Relaxed structures from a DFT study of the C vacancy at the C core of the basal 90° Shockley partial in SiC (P63mc)

They can include metastable forms and reference structures, such as a clean host or a free molecule. Learned potentials proposed many of the starting structures, and made any amorphous part.

The defect in the dipole's cell (C447Si448, charge +2), relaxed in r2SCAN:
895
Lattice="19.5527 -20.1928 -1.5565 17.7566 20.1928 1.5522 0 0 12.3107" pbc="T T T"
Si 8.864 -2.905 -0.076
C 17.587 -17.963 -0.008
Si 19.376 -17.341 -0.001
C 19.46 -15.449 -0.004
Si 15.941 -14.794 -0.007
Si 21.246 -14.822 -0.004
C 15.971 -12.902 -0.009
C 21.286 -12.921 -0.008
Si 14.207 -12.275 -0.011
Si 19.513 -12.286 -0.008
Si 24.854 -12.308 -0.016
C 14.203 -10.398 -0.014
C 19.52 -10.394 -0.011
C 24.866 -10.399 -0.012
Si 12.429 -9.792 -0.014
Si 17.742 -9.763 -0.012
Si 23.083 -9.754 -0.011
Si 28.432 -9.755 -0.015
C 12.407 -7.912 -0.021
C 17.716 -7.869 -0.015
C 23.074 -7.844 -0.011
C 28.441 -7.829 -0.009
Si 8.879 -7.362 -0.029
Si 14.167 -7.276 -0.019
Si 19.487 -7.238 -0.014
Si 24.856 -7.195 -0.01
Si 30.233 -7.2 -0.016
C 8.88 -5.467 -0.047
C 14.112 -5.389 -0.023
C 19.428 -5.347 -0.016
C 24.826 -5.284 -0.006
C 30.26 -5.285 -0.02
Si 10.67 -4.899 -0.028
Si 5.398 -4.83 -0.009
Si 15.862 -4.739 -0.02
Si 21.196 -4.704 -0.015
Si 32.081 -4.685 -0.008
Si 26.616 -4.615 0.03
C 10.62 -2.999 -0.028
C 5.502 -2.937 -0.002
C 15.736 -2.845 -0.021
C 21.075 -2.809 -0.019
C 32.166 -2.78 -0.012
Si 3.795 -2.243 0.021
Si 13.945 -2.236 -0.03
Si 19.255 -2.195 -0.017
Si 24.637 -2.115 0.008
Si 30.376 -2.105 -0.027
C 19.04 -0.31 -0.016
C 36.025 -0.302 0
C 26.561 -2.682 0.09
C 4.112 -0.353 0.077
Si 6.006 0.229 0.139
Si 27.17 0.537 0.369
Si 25.076 0.533 1.4
C 20.243 -17.981 1.541
C 22.127 -15.469 1.537
C 16.811 -15.431 1.532
Si 18.588 -14.807 1.533
Si 23.922 -14.85 1.53
C 13.326 -12.88 1.529
C 18.625 -12.911 1.53
C 23.957 -12.941 1.526
Si 16.857 -12.28 1.528
Si 22.179 -12.294 1.53
C 11.547 -10.408 1.525
C 16.858 -10.394 1.525
C 22.191 -10.394 1.528
C 27.539 -10.407 1.524
Si 9.771 -9.814 1.524
Si 15.084 -9.774 1.524
Si 20.408 -9.76 1.527
Si 25.759 -9.751 1.526
C 9.76 -7.939 1.514
C 15.057 -7.886 1.518
C 20.388 -7.86 1.525
C 25.76 -7.83 1.529
Si 11.528 -7.331 1.523
Si 16.821 -7.253 1.522
Si 22.165 -7.223 1.527
Si 27.547 -7.184 1.535
C 6.228 -5.486 1.534
C 11.5 -5.453 1.524
C 16.76 -5.364 1.519
C 22.113 -5.329 1.526
C 27.555 -5.265 1.546
Si 7.985 -4.962 1.525
Si 13.238 -4.778 1.52
Si 18.519 -4.722 1.521
Si 23.888 -4.674 1.53
Si 29.384 -4.652 1.534
C 8.005 -3.104 1.468
C 13.13 -2.879 1.519
C 18.392 -2.828 1.518
C 23.768 -2.78 1.531
C 29.455 -2.756 1.535
Si 11.363 -2.303 1.525
Si 16.589 -2.211 1.518
Si 21.931 -2.174 1.525
Si 33.12 -2.17 1.532
C 11.065 -0.407 1.517
C 16.349 -0.326 1.525
C 21.684 -0.291 1.521
C 33.369 -0.278 1.505
Si 14.52 0.294 1.528
Si 19.886 0.33 1.526
Si 35.17 0.338 1.53
Si 29.929 0.396 1.526
C 8.969 2.114 1.469
C 14.372 2.184 1.526
C 19.721 2.222 1.53
C 24.911 2.386 1.548
Si 10.783 2.798 1.504
Si 16.153 2.826 1.529
Si 21.468 2.864 1.532
Si 31.861 2.895 1.547
C 5.257 4.691 1.543
C 10.689 4.674 1.525
C 16.065 4.715 1.533
C 21.394 4.749 1.541
C 31.924 4.782 1.546
Si 7.059 5.309 1.512
Si 12.479 5.332 1.53
Si 17.839 5.357 1.536
Si 23.146 5.4 1.549
Si 28.427 5.456 1.549
C 7.082 7.226 1.527
C 12.445 7.234 1.536
C 17.796 7.251 1.54
C 23.116 7.28 1.547
C 28.426 7.323 1.543
Si 10.657 7.864 1.535
Si 16.014 7.875 1.539
Si 21.339 7.881 1.543
Si 26.65 7.91 1.549
C 10.658 9.777 1.541
C 16.006 9.768 1.543
C 21.325 9.761 1.543
C 26.642 9.776 1.54
Si 14.229 10.408 1.543
Si 19.554 10.393 1.545
Si 24.866 10.374 1.543
C 14.251 12.313 1.548
C 19.568 12.285 1.548
C 24.864 12.252 1.542
Si 16.038 12.932 1.549
Si 21.339 12.889 1.548
C 2.896 -2.873 1.553
Si 6.326 -2.375 1.565
Si 27.66 -2.091 1.607
C 1.367 -0.318 1.556
Si 3.174 0.301 1.573
Si 9.395 0.34 1.647
C 3.368 2.19 1.56
C 30.086 2.29 1.56
Si 5.187 2.795 1.556
Si 26.663 2.989 1.601
C 26.665 4.846 1.573
C 16.097 14.827 1.554
C 21.387 14.775 1.552
Si 17.89 15.45 1.556
C 18.012 17.347 1.564
Si 16.26 17.997 1.559
C 28.157 -0.238 1.736
C 6.736 -0.541 1.809
C 8.217 -0.595 2.558
C 8.877 -5.506 3.048
C 10.557 -2.941 3.049
Si 8.794 -2.397 2.966
Si 24.678 -2.119 3.04
C 24.404 -0.237 2.996
C 30.825 -0.246 3.017
Si 22.549 0.36 3.04
Si 7.907 2.755 3.025
C 7.954 4.652 3.038
C 17.584 -17.963 3.073
Si 19.374 -17.341 3.079
C 19.459 -15.449 3.074
Si 15.952 -14.781 3.071
Si 21.245 -14.823 3.075
C 15.978 -12.895 3.069
C 21.286 -12.921 3.07
Si 14.21 -12.277 3.069
Si 19.512 -12.287 3.069
Si 24.854 -12.307 3.063
C 14.206 -10.401 3.065
C 19.52 -10.394 3.067
C 24.866 -10.398 3.066
Si 12.432 -9.798 3.063
Si 17.741 -9.765 3.065
Si 23.083 -9.754 3.067
Si 28.432 -9.755 3.066
C 12.414 -7.923 3.055
C 17.715 -7.87 3.061
C 23.074 -7.844 3.066
C 28.441 -7.828 3.074
Si 8.879 -7.37 3.061
Si 14.172 -7.283 3.056
Si 19.486 -7.239 3.063
Si 24.856 -7.197 3.067
Si 30.233 -7.2 3.076
C 14.124 -5.4 3.052
C 19.426 -5.349 3.061
C 24.828 -5.287 3.066
C 30.262 -5.285 3.085
Si 5.387 -4.836 3.088
Si 10.613 -4.846 3.053
Si 15.869 -4.744 3.058
Si 21.193 -4.706 3.063
Si 32.088 -4.693 3.077
Si 26.619 -4.618 3.074
C 5.477 -2.953 3.104
C 15.752 -2.848 3.057
C 21.068 -2.814 3.061
C 32.187 -2.799 3.083
C 26.568 -2.686 3.077
Si 3.769 -2.252 3.103
Si 13.966 -2.248 3.062
Si 19.252 -2.197 3.058
Si 30.414 -2.109 3.072
C 3.971 -0.353 3.131
C 13.666 -0.364 3.097
C 19.027 -0.313 3.053
C 36.015 -0.3 3.081
Si 0.516 0.322 3.101
Si 17.228 0.314 3.056
Si 32.57 0.363 3.056
C 6.067 2.129 3.089
C 11.66 2.128 3.069
C 17.064 2.206 3.063
C 22.352 2.246 3.074
C 32.716 2.257 3.08
C 27.528 2.377 3.148
Si 2.493 2.83 3.104
Si 13.463 2.796 3.072
Si 18.824 2.844 3.066
Si 24.07 2.927 3.097
Si 34.491 2.872 3.082
Si 29.279 2.999 3.094
C 13.376 4.688 3.07
C 18.738 4.73 3.074
C 24.03 4.8 3.098
C 29.302 4.852 3.084
Si 9.761 5.294 3.066
Si 15.161 5.342 3.074
Si 20.5 5.372 3.078
Si 25.782 5.441 3.107
Si 31.072 5.436 3.084
C 9.759 7.213 3.073
C 15.122 7.243 3.078
C 20.461 7.26 3.081
C 25.768 7.31 3.091
Si 7.978 7.869 3.071
Si 13.335 7.869 3.078
Si 18.682 7.877 3.079
Si 23.992 7.897 3.086
Si 29.311 7.916 3.083
C 13.332 9.772 3.082
C 18.67 9.765 3.082
C 23.98 9.767 3.081
Si 11.553 10.426 3.081
Si 16.897 10.401 3.083
Si 22.203 10.378 3.084
C 11.568 12.348 3.086
C 16.917 12.299 3.087
C 22.205 12.258 3.086
Si 23.972 12.837 3.085
Si 18.695 12.916 3.089
Si 13.366 12.956 3.086
C 18.753 14.808 3.094
C 13.413 14.855 3.088
Si 20.533 15.423 3.095
Si 15.222 15.47 3.092
C 15.334 17.369 3.095
Si 18.914 17.979 3.103
Si 5.745 0.242 3.182
Si 11.82 0.236 3.162
Si 27.877 0.564 3.443
Si 8.304 0.221 4.381
C 8.042 -3.028 4.529
Si 29.973 0.541 4.474
C 8.787 2.08 4.519
C 20.242 -17.979 4.621
C 22.126 -15.466 4.616
C 16.809 -15.433 4.611
Si 18.587 -14.808 4.613
Si 23.922 -14.848 4.611
C 13.324 -12.888 4.608
C 18.625 -12.912 4.609
C 23.957 -12.94 4.604
Si 16.858 -12.28 4.608
Si 22.179 -12.293 4.608
C 11.551 -10.412 4.602
C 16.859 -10.395 4.605
C 22.191 -10.394 4.606
C 27.538 -10.408 4.602
Si 9.774 -9.822 4.603
Si 15.085 -9.774 4.603
Si 20.408 -9.759 4.605
Si 25.759 -9.75 4.605
C 9.766 -7.957 4.592
C 15.058 -7.887 4.598
C 20.389 -7.858 4.603
C 25.759 -7.828 4.607
Si 11.528 -7.333 4.589
Si 16.822 -7.255 4.6
Si 22.167 -7.221 4.604
Si 27.542 -7.174 4.613
C 6.248 -5.474 4.612
C 11.503 -5.462 4.577
C 16.764 -5.367 4.597
C 22.119 -5.323 4.603
C 27.533 -5.241 4.625
Si 8.008 -4.892 4.581
Si 13.247 -4.8 4.594
Si 18.521 -4.724 4.6
Si 23.899 -4.667 4.603
Si 29.338 -4.6 4.61
C 2.888 -2.868 4.641
C 13.173 -2.916 4.593
C 18.399 -2.831 4.598
C 23.802 -2.765 4.594
C 29.338 -2.627 4.607
Si 11.415 -2.368 4.614
Si 6.36 -2.313 4.637
Si 16.604 -2.215 4.597
Si 21.942 -2.172 4.594
Si 33.132 -2.171 4.614
C 16.391 -0.329 4.594
C 21.683 -0.293 4.569
C 33.371 -0.28 4.612
Si 14.591 0.294 4.606
Si 19.883 0.328 4.585
Si 35.17 0.339 4.625
Si 25.115 0.387 4.595
C 14.396 2.184 4.6
C 19.716 2.22 4.604
C 24.957 2.285 4.629
C 30.144 2.392 4.623
Si 10.688 2.702 4.594
Si 16.165 2.83 4.604
Si 21.461 2.864 4.609
Si 31.895 2.937 4.621
C 10.655 4.625 4.604
C 5.26 4.687 4.628
C 16.071 4.717 4.61
C 21.391 4.75 4.616
C 26.663 4.833 4.649
C 31.944 4.81 4.621
Si 7.06 5.307 4.603
Si 12.457 5.307 4.609
Si 17.842 5.359 4.613
Si 23.14 5.412 4.625
Si 28.427 5.445 4.632
C 7.082 7.226 4.609
C 12.436 7.221 4.613
C 17.798 7.253 4.618
C 23.113 7.288 4.624
C 28.426 7.315 4.624
Si 10.655 7.865 4.613
Si 16.015 7.875 4.617
Si 21.337 7.884 4.622
Si 26.651 7.908 4.627
C 10.657 9.778 4.618
C 16.006 9.768 4.62
C 21.323 9.762 4.623
C 26.642 9.772 4.617
Si 14.23 10.41 4.62
Si 19.552 10.393 4.623
Si 24.864 10.371 4.622
C 24.862 12.244 4.62
C 14.25 12.316 4.624
C 19.565 12.284 4.627
Si 16.038 12.933 4.626
Si 21.336 12.887 4.628
C 16.096 14.828 4.63
C 21.377 14.771 4.634
Si 17.889 15.452 4.634
C 18.011 17.351 4.642
Si 16.257 17.997 4.637
Si 27.377 -2.062 4.672
C 6.575 -0.411 4.723
C 1.368 -0.317 4.656
Si 3.178 0.299 4.689
C 3.374 2.187 4.651
Si 5.196 2.788 4.652
Si 26.669 2.971 4.674
C 11.015 -0.535 4.794
C 26.891 -0.231 4.796
C 9.49 -0.567 5.509
Si 8.973 -2.4 5.984
C 17.587 -17.963 6.149
Si 15.942 -14.794 6.148
C 15.972 -12.903 6.146
C 21.286 -12.921 6.148
Si 14.208 -12.276 6.145
Si 19.513 -12.286 6.147
Si 24.855 -12.309 6.142
C 14.205 -10.4 6.142
C 19.52 -10.394 6.144
C 24.866 -10.399 6.144
Si 12.431 -9.796 6.14
Si 17.742 -9.764 6.143
Si 23.083 -9.754 6.144
Si 28.432 -9.755 6.141
C 12.411 -7.919 6.133
C 17.716 -7.869 6.14
C 23.073 -7.844 6.144
C 28.441 -7.828 6.147
Si 8.88 -7.371 6.126
Si 14.171 -7.284 6.138
Si 19.487 -7.239 6.142
Si 24.855 -7.195 6.146
Si 30.233 -7.2 6.139
C 8.889 -5.518 6.1
C 14.125 -5.404 6.135
C 19.429 -5.348 6.14
C 24.825 -5.284 6.149
C 30.26 -5.285 6.136
Si 10.643 -4.898 6.131
Si 5.397 -4.823 6.149
Si 15.872 -4.747 6.138
Si 21.196 -4.705 6.14
Si 32.081 -4.685 6.147
C 10.65 -3.063 6.13
C 15.768 -2.855 6.138
C 21.076 -2.81 6.136
C 32.167 -2.78 6.143
Si 13.992 -2.252 6.136
Si 19.258 -2.197 6.137
Si 30.376 -2.105 6.129
C 13.789 -0.362 6.144
C 19.047 -0.312 6.135
C 24.227 -0.26 6.098
C 30.648 -0.214 6.081
Si 17.239 0.314 6.141
Si 22.483 0.35 6.12
Si 32.503 0.373 6.129
C 11.693 2.126 6.119
C 17.066 2.206 6.144
C 22.342 2.245 6.144
Si 7.952 2.734 6.115
Si 13.473 2.806 6.133
Si 18.826 2.842 6.146
C 7.963 4.647 6.134
C 13.384 4.695 6.144
Si 9.763 5.296 6.142
Si 15.165 5.346 6.148
C 9.761 7.216 6.149
Si 19.376 -17.34 6.158
C 19.46 -15.448 6.153
Si 21.246 -14.822 6.154
Si 26.616 -4.615 6.185
C 5.486 -2.932 6.161
C 26.56 -2.682 6.245
Si 3.785 -2.24 6.186
Si 24.636 -2.115 6.163
C 36.025 -0.302 6.162
Si 12.008 0.236 6.175
Si 0.513 0.324 6.186
C 6.106 2.138 6.206
C 32.704 2.258 6.159
C 27.515 2.353 6.226
Si 2.491 2.834 6.186
Si 24.064 2.931 6.151
Si 29.27 2.946 6.177
Si 34.486 2.869 6.164
C 18.74 4.729 6.152
C 24.026 4.801 6.157
C 29.295 4.82 6.17
Si 20.501 5.371 6.156
Si 25.782 5.438 6.18
Si 31.065 5.424 6.162
C 15.124 7.245 6.154
C 20.461 7.26 6.16
C 25.768 7.307 6.167
Si 7.979 7.869 6.151
Si 13.337 7.868 6.152
Si 18.683 7.878 6.158
Si 23.992 7.895 6.164
Si 29.312 7.915 6.16
C 13.334 9.771 6.157
C 18.67 9.765 6.161
C 23.98 9.764 6.16
Si 11.555 10.422 6.158
Si 16.897 10.401 6.161
Si 22.206 10.381 6.162
C 11.574 12.336 6.164
C 16.916 12.3 6.165
C 22.211 12.263 6.164
Si 23.982 12.849 6.162
Si 18.694 12.917 6.167
Si 13.368 12.954 6.166
C 18.75 14.809 6.173
C 13.419 14.852 6.171
Si 20.529 15.425 6.177
Si 15.225 15.469 6.172
C 15.342 17.367 6.177
Si 18.91 17.98 6.189
C 4.065 -0.348 6.251
Si 5.927 0.247 6.313
Si 27.169 0.536 6.524
Si 9.449 0.205 7.321
C 8.064 -3.049 7.523
Si 8.02 -4.898 7.61
Si 25.075 0.533 7.555
C 8.985 2.087 7.572
C 20.243 -17.979 7.701
C 22.127 -15.467 7.696
C 16.81 -15.43 7.687
Si 23.924 -14.851 7.689
Si 18.586 -14.806 7.689
C 13.327 -12.881 7.684
C 18.625 -12.91 7.686
C 23.957 -12.942 7.683
Si 16.857 -12.28 7.684
Si 22.179 -12.294 7.686
C 11.55 -10.411 7.682
C 16.859 -10.395 7.681
C 22.191 -10.394 7.684
C 27.54 -10.407 7.68
Si 9.773 -9.819 7.68
Si 15.084 -9.775 7.681
Si 20.408 -9.76 7.683
Si 25.76 -9.751 7.682
C 9.765 -7.952 7.669
C 15.058 -7.888 7.678
C 20.388 -7.86 7.681
C 25.76 -7.83 7.684
Si 11.53 -7.335 7.676
Si 16.822 -7.254 7.68
Si 22.165 -7.224 7.682
Si 27.547 -7.183 7.69
C 6.251 -5.466 7.681
C 11.508 -5.471 7.675
C 16.764 -5.367 7.679
C 22.113 -5.329 7.682
C 27.555 -5.265 7.701
Si 13.242 -4.787 7.671
Si 18.522 -4.724 7.679
Si 23.888 -4.674 7.686
Si 29.383 -4.652 7.689
C 2.899 -2.87 7.719
C 13.166 -2.895 7.673
C 18.402 -2.831 7.679
C 23.768 -2.78 7.687
C 29.455 -2.756 7.69
Si 6.375 -2.364 7.699
Si 11.407 -2.312 7.65
Si 16.604 -2.214 7.681
Si 21.931 -2.174 7.681
Si 33.12 -2.17 7.688
C 11.187 -0.421 7.684
C 1.373 -0.317 7.729
C 16.392 -0.328 7.688
C 21.683 -0.292 7.677
C 33.369 -0.278 7.662
Si 14.587 0.295 7.698
Si 19.886 0.329 7.683
Si 35.169 0.339 7.689
Si 29.929 0.396 7.681
C 3.372 2.191 7.729
C 14.388 2.186 7.679
C 19.72 2.221 7.686
C 30.086 2.29 7.715
C 24.91 2.385 7.703
Si 5.194 2.795 7.726
Si 10.767 2.775 7.652
Si 16.16 2.83 7.683
Si 21.467 2.863 7.688
Si 31.861 2.895 7.702
C 5.259 4.691 7.707
C 10.694 4.669 7.675
C 16.07 4.718 7.687
C 21.394 4.748 7.696
C 26.665 4.846 7.729
C 31.924 4.781 7.701
Si 7.063 5.305 7.678
Si 12.477 5.33 7.684
Si 17.841 5.359 7.691
Si 23.146 5.399 7.704
Si 28.427 5.455 7.704
C 7.083 7.225 7.689
C 12.446 7.235 7.691
C 17.798 7.253 7.695
C 23.116 7.279 7.703
C 28.426 7.321 7.699
Si 10.658 7.865 7.69
Si 16.015 7.876 7.694
Si 21.34 7.882 7.699
Si 26.65 7.907 7.704
C 10.658 9.778 7.696
C 16.006 9.769 7.698
C 21.326 9.762 7.7
C 26.642 9.771 7.696
Si 14.229 10.409 7.698
Si 19.555 10.393 7.7
Si 24.865 10.371 7.698
C 24.863 12.243 7.697
C 14.251 12.313 7.703
C 19.568 12.286 7.704
Si 16.038 12.933 7.705
Si 21.34 12.892 7.704
C 16.096 14.827 7.711
C 21.384 14.777 7.709
Si 17.889 15.451 7.714
C 18.011 17.348 7.726
Si 16.26 17.997 7.718
Si 27.66 -2.091 7.762
Si 3.184 0.303 7.758
Si 26.663 2.989 7.756
C 6.794 -0.53 7.938
C 28.157 -0.237 7.891
C 8.338 -0.551 8.58
Si 8.831 -2.381 9.034
Si 7.968 2.699 9.146
C 17.582 -17.962 9.228
Si 19.372 -17.338 9.234
C 19.457 -15.447 9.229
Si 15.952 -14.78 9.226
Si 21.243 -14.82 9.23
C 15.978 -12.895 9.225
C 21.284 -12.92 9.225
Si 14.209 -12.277 9.224
Si 19.511 -12.286 9.225
Si 24.858 -12.311 9.218
C 14.206 -10.401 9.221
C 19.519 -10.394 9.223
C 24.868 -10.4 9.221
Si 12.432 -9.798 9.219
Si 17.741 -9.764 9.221
Si 23.084 -9.755 9.222
Si 28.432 -9.754 9.221
C 12.414 -7.923 9.214
C 17.715 -7.87 9.219
C 23.074 -7.844 9.221
C 28.441 -7.828 9.23
Si 8.879 -7.364 9.198
Si 14.17 -7.279 9.216
Si 19.486 -7.24 9.22
Si 24.856 -7.197 9.223
Si 30.233 -7.2 9.232
C 8.879 -5.496 9.168
C 14.122 -5.396 9.213
C 19.427 -5.349 9.22
C 24.828 -5.287 9.222
C 30.262 -5.285 9.241
Si 5.402 -4.826 9.226
Si 10.62 -4.846 9.185
Si 15.868 -4.741 9.216
Si 21.194 -4.706 9.22
Si 32.087 -4.693 9.233
Si 26.619 -4.618 9.23
C 10.568 -2.959 9.168
C 15.752 -2.848 9.22
C 21.07 -2.814 9.219
C 32.185 -2.799 9.238
C 26.568 -2.686 9.232
Si 13.967 -2.236 9.218
Si 19.254 -2.197 9.22
Si 24.678 -2.119 9.196
Si 30.413 -2.109 9.227
C 13.716 -0.352 9.243
C 19.034 -0.313 9.217
C 36.015 -0.3 9.24
C 24.404 -0.237 9.152
C 30.824 -0.247 9.172
Si 11.872 0.25 9.241
Si 17.238 0.315 9.224
Si 22.548 0.359 9.197
Si 32.568 0.363 9.212
C 11.683 2.144 9.208
C 17.066 2.208 9.222
C 22.351 2.246 9.23
C 32.715 2.257 9.236
Si 13.47 2.804 9.219
Si 18.824 2.845 9.223
Si 34.489 2.873 9.238
Si 29.279 2.999 9.249
C 7.974 4.624 9.196
C 13.385 4.696 9.223
C 18.739 4.731 9.229
C 29.302 4.852 9.239
Si 9.769 5.293 9.213
Si 15.165 5.347 9.228
Si 20.5 5.372 9.234
Si 31.072 5.436 9.239
C 9.761 7.214 9.227
C 15.124 7.246 9.232
C 20.461 7.261 9.237
C 25.769 7.309 9.248
Si 7.981 7.868 9.228
Si 13.337 7.872 9.232
Si 18.683 7.879 9.235
Si 23.992 7.896 9.242
Si 29.312 7.914 9.238
C 13.332 9.774 9.237
C 18.67 9.766 9.238
C 23.98 9.765 9.237
Si 11.553 10.427 9.236
Si 16.897 10.402 9.238
Si 22.207 10.383 9.238
C 11.568 12.348 9.241
C 16.918 12.3 9.243
C 22.213 12.265 9.241
Si 18.696 12.917 9.244
Si 23.983 12.854 9.234
Si 13.365 12.956 9.241
C 13.412 14.855 9.244
Si 15.221 15.47 9.249
C 5.515 -2.943 9.252
Si 3.801 -2.249 9.258
C 4.05 -0.353 9.306
Si 0.517 0.324 9.264
C 6.106 2.122 9.251
C 27.528 2.378 9.303
Si 2.495 2.833 9.264
Si 24.07 2.927 9.253
C 24.029 4.799 9.254
Si 25.782 5.441 9.262
C 18.754 14.809 9.251
Si 20.535 15.425 9.252
C 15.333 17.369 9.253
Si 18.918 17.98 9.267
Si 5.871 0.237 9.352
Si 27.877 0.565 9.598
Si 8.672 0.169 10.355
C 8.068 -3.024 10.647
Si 29.973 0.541 10.63
C 9.76 -7.94 10.745
Si 11.527 -7.329 10.743
C 11.497 -5.452 10.729
Si 8.001 -4.927 10.68
Si 13.233 -4.774 10.743
C 13.113 -2.88 10.743
C 23.803 -2.765 10.75
Si 11.329 -2.289 10.712
C 10.906 -0.444 10.742
C 21.685 -0.292 10.728
Si 19.885 0.329 10.746
C 8.874 2.045 10.691
Si 10.721 2.728 10.728
C 20.242 -17.978 10.771
C 22.126 -15.465 10.767
C 16.808 -15.432 10.766
Si 18.586 -14.807 10.769
Si 23.922 -14.848 10.76
C 13.323 -12.887 10.763
C 18.624 -12.911 10.765
C 23.957 -12.941 10.757
Si 16.857 -12.279 10.764
Si 22.179 -12.293 10.762
C 11.548 -10.407 10.759
C 16.858 -10.394 10.761
C 22.191 -10.394 10.761
C 27.539 -10.408 10.756
Si 9.771 -9.814 10.757
Si 15.084 -9.772 10.759
Si 20.408 -9.759 10.761
Si 25.76 -9.751 10.76
C 15.057 -7.884 10.756
C 20.39 -7.858 10.759
C 25.759 -7.829 10.762
Si 16.821 -7.252 10.757
Si 22.168 -7.221 10.76
Si 27.542 -7.174 10.768
C 6.248 -5.474 10.76
C 16.761 -5.365 10.756
C 22.12 -5.323 10.759
C 27.533 -5.241 10.78
Si 18.519 -4.723 10.757
Si 23.899 -4.667 10.759
Si 29.337 -4.6 10.766
C 2.902 -2.868 10.79
C 18.394 -2.829 10.758
C 29.337 -2.627 10.762
Si 6.393 -2.303 10.79
Si 16.596 -2.211 10.757
Si 21.943 -2.172 10.751
Si 33.13 -2.171 10.769
Si 27.377 -2.062 10.828
C 1.388 -0.317 10.808
C 16.381 -0.325 10.763
C 33.369 -0.279 10.767
Si 3.211 0.299 10.839
Si 14.572 0.297 10.764
Si 35.167 0.34 10.78
Si 25.116 0.386 10.75
C 3.388 2.187 10.805
C 14.393 2.19 10.758
C 19.716 2.221 10.761
C 24.957 2.285 10.784
C 30.144 2.392 10.778
Si 5.217 2.78 10.8
Si 16.163 2.831 10.761
Si 21.461 2.864 10.766
Si 31.894 2.938 10.777
Si 26.669 2.971 10.83
C 10.669 4.64 10.753
C 5.268 4.68 10.783
C 16.072 4.719 10.766
C 21.391 4.75 10.772
C 26.663 4.833 10.804
C 31.943 4.811 10.777
Si 7.073 5.29 10.75
Si 12.466 5.316 10.76
Si 17.842 5.359 10.769
Si 23.14 5.413 10.781
Si 28.427 5.445 10.788
C 7.086 7.215 10.764
C 12.44 7.227 10.768
C 17.799 7.253 10.773
C 23.113 7.288 10.78
C 28.426 7.316 10.779
Si 10.656 7.865 10.766
Si 16.016 7.876 10.772
Si 21.337 7.886 10.777
Si 26.651 7.908 10.783
C 10.658 9.778 10.773
C 16.006 9.77 10.776
C 21.325 9.764 10.777
C 26.643 9.773 10.774
Si 14.23 10.411 10.775
Si 19.554 10.394 10.778
Si 24.865 10.373 10.774
C 24.863 12.247 10.772
C 14.251 12.316 10.78
C 19.569 12.286 10.782
Si 16.039 12.934 10.782
Si 21.341 12.891 10.78
C 16.097 14.828 10.786
C 21.388 14.776 10.787
Si 17.89 15.452 10.79
C 18.011 17.351 10.8
Si 16.257 17.997 10.794
C 6.815 -0.434 10.902
C 26.891 -0.231 10.951
C 30.647 -0.214 12.237
Si 7.963 2.707 12.249
C 13.674 -0.352 12.281
C 24.229 -0.26 12.254
Si 0.513 0.324 12.33
Si 11.84 0.264 12.251
Si 17.228 0.316 12.301
Si 22.485 0.351 12.277
Si 32.502 0.373 12.284
C 11.675 2.151 12.273
C 17.063 2.207 12.302
C 22.343 2.246 12.3
C 32.704 2.259 12.315
Si 2.492 2.836 12.333
Si 13.47 2.806 12.288
Si 18.824 2.843 12.303
Si 24.065 2.932 12.306
Si 29.27 2.946 12.332
Si 34.485 2.87 12.319
C 7.976 4.625 12.287
C 13.382 4.696 12.3
C 18.739 4.73 12.308
C 24.027 4.802 12.312
C 29.295 4.821 12.325
Si 9.768 5.296 12.29
Si 15.164 5.346 12.303
Si 20.5 5.371 12.312
Si 25.782 5.439 12.336
Si 31.065 5.425 12.317
C 9.762 7.215 12.304
C 15.124 7.245 12.309
C 20.461 7.26 12.315
C 25.768 7.309 12.324
Si 7.98 7.869 12.303
Si 13.338 7.87 12.307
Si 18.682 7.878 12.313
Si 23.992 7.897 12.319
Si 29.311 7.918 12.316
C 13.334 9.771 12.313
C 18.67 9.765 12.316
C 23.981 9.768 12.316
Si 11.555 10.422 12.314
Si 16.897 10.402 12.316
Si 22.206 10.381 12.316
C 11.574 12.336 12.319
C 16.917 12.3 12.32
C 22.212 12.264 12.319
Si 23.982 12.845 12.311
Si 18.696 12.917 12.321
Si 13.368 12.953 12.321
C 18.754 14.809 12.327
C 13.418 14.852 12.326
Si 20.535 15.426 12.328
Si 15.224 15.469 12.327
C 15.34 17.367 12.332
Si 18.92 17.981 12.341
C 6.129 2.124 12.357
C 27.516 2.354 12.382
